Crystal record: CsYLuBr7 (Amm2)

This crystal was modelled from CsY2F7 (Cmmm; itself a constructed crystal) by replacing F by Br, then replacing 50% of the Y by Lu in an ordered pattern.

How was it computed?
We optimised the atoms and lattice with plane-wave r2SCAN in VASP, keeping the symmetry. For comparison we relaxed it with the hybrid HSE06 (VASP) and PBEsol (GPAW).

Computing times, on virtual CPUs of a shared Intel Xeon server
Method | k-points | One run
r2SCAN (VASP) | 3×3×5 | not given
PBEsol (GPAW) | 3×3×5 | 3 min on 2 CPUs
LAK (VASP) | 3×3×5 | not given
DD-r2SCANH (VASP) | 2×2×3 | not given
HSE06 (VASP) | 2×2×3 | not given
One run is the wall time to compute the 10-atom cell from scratch, at fixed geometry with those k-points, plus any analysis of its bands, orbitals and charges, which differs between methods. One run of DD-r2SCANH (VASP) leaves out the run for its permittivity. Semilocal runs correct the energies, forces and stresses of HSE06 (VASP) for a coarse k-mesh, and a single run's time leaves them out.

The formation energy's elemental references include the Br2 molecule. The HSE06 k-mesh is coarse, which can put its gap about 0.05 eV off.

What does the calculation predict?
Property | Method and value
Band gap (eV) | r2SCAN gives 3.45, HSE06 gives 4.20, PBEsol gives 2.87
Formation energy (eV/atom) | r2SCAN gives −2.211, HSE06 gives −2.078, PBEsol gives −1.997
Volume per atom (Å³) | r2SCAN gives 35.65, HSE06 gives 35.98, PBEsol gives 34.38
Bulk modulus (GPa) | r2SCAN gives 30, PBEsol gives 30

In r2SCAN the valence edge is mainly Br p; the conduction edge is mainly Y d and Lu d. The hybrid DD-r2SCANH in the program VASP disagrees on the band gap, giving 5.35 eV. mBEEF in the program VASP has no result, as its relaxation didn't settle in 14 steps.

What is known of its stability?
At 0 K, PBEsol finds no imaginary vibration at the zone centre, though the machine-learned potential PET-OMat-S finds a vibration that is very soft or unstable.

Where are the atoms?
Orthorhombic, Amm2 (No. 38), with a = 5.545 Å, b = 8.906 Å, c = 14.437 Å
Br 2b (1/2, 0, 0.5016), 2a (0, 0, 0.7033), 2a (0, 0, 0.2956), 4e (1/2, 0.313, 0.3592), 4e (1/2, 0.191, 0.1400)
Lu 2b (1/2, 0, 0.6975)
Y 2b (1/2, 0, 0.3031)
Cs 2a (0, 0, 0.0004)